Relaxed crystal structures

Li2GaBO4 (C2221), relaxed in r2SCAN:
{"group": "C222_1", "cell": {"a": 6.789, "b": 7.034, "c": 6.116}, "sites": [["B", "4a", 0.1814, 0, 0], ["Ga", "4b", 0, 0.6856, 0.25], ["Li", "4a", 0.8239, 0, 0], ["Li", "4b", 0, 0.3032, 0.25], ["O", "8c", 0.3012, 0.9919, 0.798], ["O", "8c", 0.0498, 0.8297, 0.0085]]}

LiGaSiO4 (C2221), relaxed in r2SCAN:
{"group": "C222_1", "cell": {"a": 7.06, "b": 7.203, "c": 6.549}, "sites": [["Si", "4a", 0.1786, 0, 0], ["Ga", "4b", 0, 0.6835, 0.25], ["Li", "4b", 0, 0.3051, 0.25], ["O", "8c", 0.3108, 0.9878, 0.7973], ["O", "8c", 0.048, 0.8138, 0.0159]]}

Li5GaO4 (Pmmn), relaxed in r2SCAN:
{"group": "Pmmn", "origin": 2, "cell": {"a": 6.494, "b": 6.332, "c": 4.634}, "sites": [["Ga", "2a", 0.25, 0.25, 0.2728], ["Li", "2b", 0.25, 0.75, 0.2876], ["Li", "8g", 0.9478, 0.9901, 0.2473], ["O", "4e", 0.25, 0.0048, 0.0592], ["O", "4f", 0.0098, 0.25, 0.4909]]}

LiGaSiO4 (I212121), relaxed in r2SCAN:
{"group": "I2_12_12_1", "cell": {"a": 6.762, "b": 6.775, "c": 6.447}, "sites": [["Ga", "4a", 0.1502, 0, 0.25], ["Li", "4b", 0.25, 0.6044, 0], ["Si", "4c", 0, 0.25, 0.8816], ["O", "8d", 0.3021, 0.2277, 0.2628], ["O", "8d", 0.4891, 0.4497, 0.9749]]}

GaAl3O6 (Pmn21), relaxed in r2SCAN:
{"group": "Pmn2_1", "cell": {"a": 2.932, "b": 5.683, "c": 11.503}, "sites": [["Ga", "2a", 0, 0.8703, 0.3405], ["Al", "2a", 0, 0.3715, 0.1563], ["Al", "2a", 0, 0.614, 0.9068], ["Al", "2a", 0, 0.112, 0.5881], ["O", "2a", 0, 0.588, 0.4142], ["O", "2a", 0, 0.1521, 0.4221], ["O", "2a", 0, 0.1273, 0.7474], ["O", "2a", 0, 0.0972, 0.0831], ["O", "2a", 0, 0.6454, 0.0761], ["O", "2a", 0, 0.6276, 0.7427]]}

Li2GaAlO4 (C2221), relaxed in r2SCAN:
{"group": "C222_1", "cell": {"a": 7.363, "b": 7.426, "c": 6.299}, "sites": [["Al", "4a", 0.1748, 0, 0], ["Ga", "4b", 0, 0.6751, 0.25], ["Li", "4a", 0.8156, 0, 0], ["Li", "4b", 0, 0.3136, 0.25], ["O", "8c", 0.3099, 0.9878, 0.7704], ["O", "8c", 0.0215, 0.8168, 0.0132]]}

Li2GaAlO4 (Pmn21), relaxed in r2SCAN:
{"group": "Pmn2_1", "cell": {"a": 6.082, "b": 5.462, "c": 4.942}, "sites": [["Li", "4b", 0.2498, 0.3346, 0.99], ["Ga", "2a", 0.5, 0.8364, 0.9954], ["Al", "2a", 0, 0.8336, -0.0039], ["O", "4b", 0.2427, 0.6802, 0.8909], ["O", "2a", 0, 0.1371, 0.8696], ["O", "2a", 0.5, 0.1501, 0.8532]]}

Li2GaBO4 (Pmn21), relaxed in r2SCAN:
{"group": "Pmn2_1", "cell": {"a": 5.608, "b": 5.312, "c": 4.707}, "sites": [["Li", "4b", 0.2471, 0.3401, 0.99], ["Ga", "2a", 0.5, 0.8631, 0.9957], ["B", "2a", 0, 0.8308, 0.0002], ["O", "4b", 0.2187, 0.6934, 0.8996], ["O", "2a", 0, 0.0946, 0.8892], ["O", "2a", 0.5, 0.1676, 0.8129]]}

LiGaSiO4 (Fdd2), relaxed in r2SCAN:
{"group": "Fdd2", "cell": {"a": 4.87, "b": 9.964, "c": 15.007}, "sites": [["Ga", "8a", 0, 0, 0], ["Li", "8a", 0, 0, 0.7489], ["Si", "8a", 0, 0, 0.3751], ["O", "16b", 0.9324, 0.1514, 0.0636], ["O", "16b", 0.7176, 0.9197, 0.938]]}
